Relaxed crystal structures

Na2H(BH4) (I-42d), relaxed in r2SCAN:
{"group": "I-42d", "cell": {"a": 6.552, "c": 8.181}, "sites": [["H", "4a", 0, 0, 0], ["B", "4b", 0, 0, 0.5], ["Na", "8d", 0.1813, 0.25, 0.125], ["H", "16e", 0.0558, 0.1416, 0.4141]]}

Na2GaH5 (I-42d), relaxed in r2SCAN:
{"group": "I-42d", "cell": {"a": 7.31, "c": 8.432}, "sites": [["H", "4a", 0, 0, 0], ["Ga", "4b", 0, 0, 0.5], ["Na", "8d", 0.1023, 0.25, 0.125], ["H", "16e", -0.0083, 0.1764, 0.3916]]}

Na3H2(BH4) (Cmc21), relaxed in r2SCAN:
{"group": "Cmc2_1", "cell": {"a": 12.134, "b": 6.632, "c": 6.223}, "sites": [["Na", "8b", 0.1905, 0.3603, 0.358], ["Na", "4a", 0, 0.2127, 0.9398], ["B", "4a", 0, 0.2022, 0.5085], ["H", "8b", 0.1752, 0.3294, -0.0031], ["H", "4a", 0, 0.2336, 0.3156], ["H", "4a", 0, 0.3647, 0.6005], ["H", "8b", 0.0824, 0.107, 0.5579]]}

Na2ZnH4 (I-4), relaxed in r2SCAN:
{"group": "I-4", "cell": {"a": 4.656, "c": 10.032}, "sites": [["Zn", "2a", 0, 0, 0], ["Na", "2b", 0, 0, 0.5], ["Na", "2c", 0, 0.5, 0.25], ["H", "8g", 0.1866, 0.2136, 0.0974]]}

Na3H2(BH4) (Cc), relaxed in r2SCAN:
{"group": "Cc", "cell": {"a": 12.403, "b": 6.67, "c": 6.132, "beta": 89.86}, "sites": [["Na", "4a", 0.1905, 0.3651, 0.358], ["Na", "4a", -0.2051, 0.3641, 0.3571], ["Na", "4a", -0.0051, 0.2266, 0.9688], ["B", "4a", 0.0012, 0.2061, 0.4595], ["H", "4a", 0.1724, 0.3317, 0.0002], ["H", "4a", -0.1811, 0.3294, -0.005], ["H", "4a", 0.0545, 0.2665, 0.6127], ["H", "4a", 0.0561, 0.0883, 0.3535], ["H", "4a", -0.0192, 0.3503, 0.3427], ["H", "4a", -0.0813, 0.1251, 0.5235]]}

Na3GaH6 (Cc), relaxed in r2SCAN:
{"group": "Cc", "cell": {"a": 12.325, "b": 7.042, "c": 6.516, "beta": 82.42}, "sites": [["Na", "4a", 0.215, 0.3832, 0.35], ["Na", "4a", -0.2588, 0.3884, 0.3488], ["Na", "4a", -0.0209, 0.3059, 1.0073], ["Ga", "4a", -0.0216, 0.1724, 0.5107], ["H", "4a", 0.1609, 0.3516, 0.0276], ["H", "4a", -0.2044, 0.3512, 0.0081], ["H", "4a", 0.037, 0.3056, 0.6583], ["H", "4a", 0.0673, 0.0423, 0.3817], ["H", "4a", -0.0723, 0.3111, 0.3563], ["H", "4a", -0.113, 0.043, 0.6314]]}

NaH (P63/mmc), relaxed in r2SCAN:
{"group": "P6_3/mmc", "cell": {"a": 3.956, "c": 4.823}, "sites": [["Na", "2c", "1/3", "2/3", 0.25], ["H", "2d", "1/3", "2/3", 0.75]]}

Na2H(BH4) (Pc), relaxed in r2SCAN:
{"group": "Pc", "cell": {"a": 4.561, "b": 6.86, "c": 6.156, "beta": 89.8}, "sites": [["Na", "2a", 0, 0.3801, 0.357], ["Na", "2a", 0.501, 0.2062, 0.9698], ["B", "2a", 0.5243, 0.2076, 0.4655], ["H", "2a", 0.0181, 0.3285, 0.0034], ["H", "2a", 0.6687, 0.2633, 0.6197], ["H", "2a", 0.6723, 0.0919, 0.3613], ["H", "2a", 0.481, 0.3491, 0.348], ["H", "2a", 0.2942, 0.1349, 0.5253]]}

Na2H(BH4) (Pmc21), relaxed in LDA:
{"group": "Pmc2_1", "cell": {"a": 4.168, "b": 6.41, "c": 6.264}, "sites": [["Na", "2a", 0, 0.1827, 0], ["Na", "2b", 0.5, 0.3909, 0.4034], ["B", "2a", 0, 0.2197, 0.5851], ["H", "2a", 0, 0.2289, 0.389], ["H", "2a", 0, 0.3977, 0.6587], ["H", "2b", 0.5, 0.3097, 0.0664], ["H", "4c", 0.2419, 0.1277, 0.6437]]}

Na2H(BH4) (Pmc21), relaxed in r2SCAN:
{"group": "Pmc2_1", "cell": {"a": 4.311, "b": 6.747, "c": 6.341}, "sites": [["Na", "2a", 0, 0.1924, 0], ["Na", "2b", 0.5, 0.378, 0.4161], ["B", "2a", 0, 0.2061, 0.578], ["H", "2a", 0, 0.2265, 0.3865], ["H", "2a", 0, 0.3701, 0.6604], ["H", "2b", 0.5, 0.325, 0.0675], ["H", "4c", 0.2316, 0.116, 0.6308]]}
